Relaxed surfaces of Mg2Ga2Te5 (P-3m1)

Miller indices refer to the conventional cell with roughly a = 4.3 Å, c = 18.0 Å. A slab's termination, or an adsorbate's site, needn't be the most stable one. Unless it was free, the lattice is the bulk crystal's, which may come from another functional.

A (0001) slab (2 Ga, 2 Mg and 5 Te atoms), relaxed in r2SCAN+rVV10:
9
Lattice="4.216 0 0 -2.108 3.6512 0 0 0 28.1884" pbc="T T F"
Te 2.108 1.217 7.16
Ga 0 2.434 8.342
Te 0 2.434 10.868
Mg 2.108 1.217 12.359
Te 0 0 14.094
Mg 0 2.434 15.829
Te 2.108 1.217 17.32
Ga 2.108 1.217 19.847
Te 0 2.434 21.028

A (0001) slab with H added as an adsorbate (6 Ga, 1 H, 6 Mg and 15 Te atoms), relaxed in r2SCAN+rVV10 with the first 21 atoms held:
28
Lattice="0 7.3023 0 -6.324 3.6512 0 0 0 28.1884" pbc="T T F"
Te -2.108 1.217 5.91
Te -4.216 4.868 5.91
Te 0 4.868 5.91
Ga -4.216 2.434 7.092
Ga 0 2.434 7.092
Ga -2.108 6.085 7.092
Te -4.216 2.434 9.618
Te 0 2.434 9.618
Te -2.108 6.085 9.618
Mg -2.108 1.217 11.109
Mg -4.216 4.868 11.109
Mg 0 4.868 11.109
Te 0 0 12.844
Te -2.108 3.651 12.844
Te -4.216 7.302 12.844
Mg -4.216 2.434 14.579
Mg 0 2.434 14.579
Mg -2.108 6.085 14.579
Te -2.108 1.217 16.07
Te -4.216 4.868 16.07
Te 0 4.868 16.07
H -6.056 3.497 17.779
Ga -1.018 7.883 18.302
Ga -4.045 4.712 18.663
Ga -6.107 8.438 18.664
Te -3.99 9.602 19.683
Te -1.932 5.916 19.819
Te -6.093 6.011 19.82

A (0001) slab with H added as an adsorbate (6 Ga, 1 H, 6 Mg and 15 Te atoms, net moment 0.6 μB), relaxed in r2SCAN+rVV10 with the first 21 atoms held:
28
Lattice="0 7.3023 0 -6.324 3.6512 0 0 0 28.1884" pbc="T T F"
Te -2.108 1.217 5.91
Te -4.216 4.868 5.91
Te 0 4.868 5.91
Ga -4.216 2.434 7.092
Ga 0 2.434 7.092
Ga -2.108 6.085 7.092
Te -4.216 2.434 9.618
Te 0 2.434 9.618
Te -2.108 6.085 9.618
Mg -2.108 1.217 11.109
Mg -4.216 4.868 11.109
Mg 0 4.868 11.109
Te 0 0 12.844
Te -2.108 3.651 12.844
Te -4.216 7.302 12.844
Mg -4.216 2.434 14.579
Mg 0 2.434 14.579
Mg -2.108 6.085 14.579
Te -2.108 1.217 16.07
Te -4.216 4.868 16.07
Te 0 4.868 16.07
Ga -4.142 4.825 18.587
Ga -0.207 5.006 18.595
Ga -2.332 8.629 18.595
H -5.448 5.58 19.237
Te -2.221 6.243 19.791
Te -4.41 9.755 19.791
Te -0.725 2.852 20.067

A (0001) slab with H added as an adsorbate (6 Ga, 1 H, 6 Mg and 15 Te atoms), relaxed in r2SCAN+rVV10 with the first 21 atoms held:
28
Lattice="0 7.3023 0 -6.324 3.6512 0 0 0 28.1884" pbc="T T F"
Te -2.108 1.217 5.91
Te -4.216 4.868 5.91
Te 0 4.868 5.91
Ga -4.216 2.434 7.092
Ga 0 2.434 7.092
Ga -2.108 6.085 7.092
Te -4.216 2.434 9.618
Te 0 2.434 9.618
Te -2.108 6.085 9.618
Mg -2.108 1.217 11.109
Mg -4.216 4.868 11.109
Mg 0 4.868 11.109
Te 0 0 12.844
Te -2.108 3.651 12.844
Te -4.216 7.302 12.844
Mg -4.216 2.434 14.579
Mg 0 2.434 14.579
Mg -2.108 6.085 14.579
Te -2.108 1.217 16.07
Te -4.216 4.868 16.07
Te 0 4.868 16.07
H -3.013 2.703 16.322
Ga -6.313 8.493 18.633
Ga -4.221 4.866 18.651
Ga -2.092 8.454 18.814
Te -4.278 2.476 19.781
Te -2.083 5.927 19.833
Te -6.238 6.128 19.823

A (0001) slab (6 Ga, 6 Mg and 15 Te atoms), relaxed in r2SCAN+rVV10 with the first 21 atoms held:
27
Lattice="0 7.3023 0 -6.324 3.6512 0 0 0 28.1884" pbc="T T F"
Te -2.108 1.217 5.91
Te -4.216 4.868 5.91
Te 0 4.868 5.91
Ga -4.216 2.434 7.092
Ga 0 2.434 7.092
Ga -2.108 6.085 7.092
Te -4.216 2.434 9.618
Te 0 2.434 9.618
Te -2.108 6.085 9.618
Mg -2.108 1.217 11.109
Mg -4.216 4.868 11.109
Mg 0 4.868 11.109
Te 0 0 12.844
Te -2.108 3.651 12.844
Te -4.216 7.302 12.844
Mg -4.216 2.434 14.579
Mg 0 2.434 14.579
Mg -2.108 6.085 14.579
Te -2.108 1.217 16.07
Te -4.216 4.868 16.07
Te 0 4.868 16.07
Ga -2.116 1.223 18.596
Ga -4.223 4.872 18.596
Ga -0.009 4.871 18.596
Te -4.223 2.438 19.777
Te -0.008 2.439 19.777
Te -2.115 6.089 19.777
